Relaxed structures from a DFT study of these cases:
- Ge in place of one Ru atom 1.3 Å below the Al-terminated RuAl(100) surface
- Ge in place of one Ru atom 4.3 Å below the Al-terminated RuAl(100) surface

They can include metastable forms, forms that only their symmetry keeps from distorting, and reference structures, such as a clean host or a free molecule. Many lattices were held, and may come from another functional. Learned potentials proposed many of the starting structures, and made any amorphous part.

A slab (40 Al, 1 Ge and 31 Ru atoms), relaxed in rev-vdW-DF2 with the first 24 atoms held:
72
Lattice="8.4615 0 0 0 8.4615 0 0 0 25.5" pbc="T T F"
Al 0 0 5.5
Al 4.231 0 5.5
Al 2.115 2.115 5.5
Al 6.346 2.115 5.5
Al 0 4.231 5.5
Al 4.231 4.231 5.5
Al 2.115 6.346 5.5
Al 6.346 6.346 5.5
Ru 2.115 0 6.996
Ru 6.346 0 6.996
Ru 0 2.115 6.996
Ru 4.231 2.115 6.996
Ru 2.115 4.231 6.996
Ru 6.346 4.231 6.996
Ru 0 6.346 6.996
Ru 4.231 6.346 6.996
Al 0 0 8.492
Al 4.231 0 8.492
Al 2.115 2.115 8.492
Al 6.346 2.115 8.492
Al 0 4.231 8.492
Al 4.231 4.231 8.492
Al 2.115 6.346 8.492
Al 6.346 6.346 8.492
Ru 2.116 0 9.986
Ru 6.346 0 9.992
Ru 0 2.116 9.991
Ru 4.231 2.116 9.991
Ru 2.115 4.231 9.992
Ru 6.346 4.231 9.979
Ru 0 6.347 9.991
Ru 4.231 6.347 9.991
Al 0.032 0 11.473
Al 4.2 0 11.474
Al 2.115 2.084 11.474
Al 6.346 2.142 11.478
Al 4.257 4.231 11.477
Al 8.436 4.231 11.478
Al 6.346 6.32 11.477
Al 2.115 6.378 11.474
Ru 6.346 0.001 12.896
Ru 2.116 4.231 12.896
Ru 0 2.116 12.994
Ru 4.231 2.116 12.994
Ru 6.347 4.231 13.013
Ru 0 6.346 12.995
Ru 4.231 6.346 12.994
Ru 2.115 0.001 13.093
Al 4.393 0 14.382
Al 8.3 0 14.382
Al 6.347 2.092 14.45
Al 2.116 2.278 14.382
Al 0.024 4.231 14.45
Al 4.207 4.231 14.45
Al 2.116 6.185 14.382
Al 6.346 6.37 14.45
Ge 2.116 0 15.682
Ru 0.077 2.04 16.049
Ru 4.156 2.04 16.05
Ru 6.346 4.231 16.014
Ru 6.347 0.001 16.077
Ru 2.116 4.232 16.078
Ru 0.076 6.422 16.051
Ru 4.155 6.422 16.05
Al 6.348 2.126 17.264
Al 4.241 4.231 17.264
Al 8.452 4.231 17.264
Al 6.347 6.337 17.264
Al 4.238 0 17.466
Al 8.456 0 17.466
Al 2.116 2.122 17.466
Al 2.116 6.341 17.467

A slab (40 Al, 1 Ge and 31 Ru atoms), relaxed in rev-vdW-DF2 with the first 24 atoms held:
72
Lattice="8.4615 0 0 0 8.4615 0 0 0 25.5" pbc="T T F"
Al 0 0 5.5
Al 4.231 0 5.5
Al 2.115 2.115 5.5
Al 6.346 2.115 5.5
Al 0 4.231 5.5
Al 4.231 4.231 5.5
Al 2.115 6.346 5.5
Al 6.346 6.346 5.5
Ru 2.115 0 6.996
Ru 6.346 0 6.996
Ru 0 2.115 6.996
Ru 4.231 2.115 6.996
Ru 2.115 4.231 6.996
Ru 6.346 4.231 6.996
Ru 0 6.346 6.996
Ru 4.231 6.346 6.996
Al 0 0 8.492
Al 4.231 0 8.492
Al 2.115 2.115 8.492
Al 6.346 2.115 8.492
Al 0 4.231 8.492
Al 4.231 4.231 8.492
Al 2.115 6.346 8.492
Al 6.346 6.346 8.492
Ru 2.116 0 9.98
Ru 6.346 0 9.985
Ru 4.232 2.117 9.985
Ru 8.46 2.117 9.985
Ru 2.115 4.231 9.984
Ru 6.346 4.231 9.988
Ru 4.233 6.345 9.985
Ru 8.46 6.345 9.985
Al 4.235 0 11.465
Al 8.458 0 11.465
Al 2.116 2.119 11.465
Al 6.347 2.126 11.481
Al 4.242 4.231 11.481
Al 8.451 4.231 11.481
Al 2.116 6.342 11.465
Al 6.346 6.335 11.481
Ru 6.347 -0.001 12.944
Ru 2.116 4.23 12.944
Ru 2.116 0 12.964
Ru 0.017 2.099 12.971
Ru 4.215 2.099 12.971
Ru 6.347 4.231 12.999
Ru 0.017 6.362 12.971
Ru 4.215 6.363 12.972
Al 6.347 2.094 14.429
Al 0.022 4.23 14.429
Al 4.211 4.23 14.429
Al 6.347 6.367 14.429
Al 4.252 0 14.452
Al 8.443 -0.001 14.452
Al 2.117 2.135 14.451
Al 2.116 6.326 14.452
Ru 0.004 2.112 15.945
Ru 4.23 2.112 15.945
Ru 0.004 6.348 15.946
Ru 4.23 6.348 15.946
Ru 2.117 4.23 16.057
Ru 6.348 4.23 16.053
Ru 6.348 8.46 16.057
Al 0.127 0 17.262
Al 4.108 0 17.262
Al 2.117 1.99 17.262
Al 6.348 2.095 17.269
Al 0.021 4.23 17.269
Al 4.214 4.23 17.269
Al 6.348 6.365 17.269
Al 2.117 6.471 17.262
Ge 2.118 -0.001 18.985

A slab (40 Al, 1 Ge and 31 Ru atoms), relaxed in rev-vdW-DF2 with the first 24 atoms held:
72
Lattice="8.4615 0 0 0 8.4615 0 0 0 25.5" pbc="T T F"
Al 0 0 5.5
Al 4.231 0 5.5
Al 2.115 2.115 5.5
Al 6.346 2.115 5.5
Al 0 4.231 5.5
Al 4.231 4.231 5.5
Al 2.115 6.346 5.5
Al 6.346 6.346 5.5
Ru 2.115 0 6.996
Ru 6.346 0 6.996
Ru 0 2.115 6.996
Ru 4.231 2.115 6.996
Ru 2.115 4.231 6.996
Ru 6.346 4.231 6.996
Ru 0 6.346 6.996
Ru 4.231 6.346 6.996
Al 0 0 8.492
Al 4.231 0 8.492
Al 2.115 2.115 8.492
Al 6.346 2.115 8.492
Al 0 4.231 8.492
Al 4.231 4.231 8.492
Al 2.115 6.346 8.492
Al 6.346 6.346 8.492
Ru 0 2.116 9.942
Ru 4.231 6.346 9.942
Ru 2.114 -0.001 9.999
Ru 6.347 -0.001 9.999
Ru 4.231 2.116 9.995
Ru 2.115 4.232 9.999
Ru 6.347 4.232 9.999
Ru 0 6.346 10.077
Al 0 0.119 11.416
Al 0 4.112 11.416
Al 2.234 6.346 11.416
Al 6.227 6.346 11.416
Al 4.231 0.008 11.504
Al 2.123 2.116 11.504
Al 6.339 2.116 11.504
Al 4.231 4.224 11.504
Ge 0 6.347 12.948
Ru 0 2.116 12.999
Ru 4.231 2.115 13.006
Ru 2.052 4.295 13.003
Ru 6.409 4.295 13.003
Ru 4.231 6.347 12.999
Ru 2.052 8.399 13.003
Ru 6.41 8.399 13.002
Al 4.231 0.003 14.475
Al 2.118 2.116 14.475
Al 6.344 2.116 14.475
Al 4.231 4.229 14.475
Al 0 0.121 14.553
Al 0 4.112 14.553
Al 2.235 6.347 14.553
Al 6.226 6.347 14.553
Ru 0 6.347 15.921
Ru 4.23 2.117 16.049
Ru -0.001 2.117 16.121
Ru 2.106 4.241 16.058
Ru 6.354 4.241 16.058
Ru 4.23 6.348 16.12
Ru 2.106 8.454 16.058
Ru 6.355 8.454 16.058
Al 4.23 0.012 17.314
Al 2.126 2.117 17.314
Al 6.335 2.117 17.314
Al 4.23 4.221 17.314
Al 0 4.265 17.319
Al 2.082 6.347 17.319
Al 6.379 6.347 17.319
Al 0 8.429 17.319
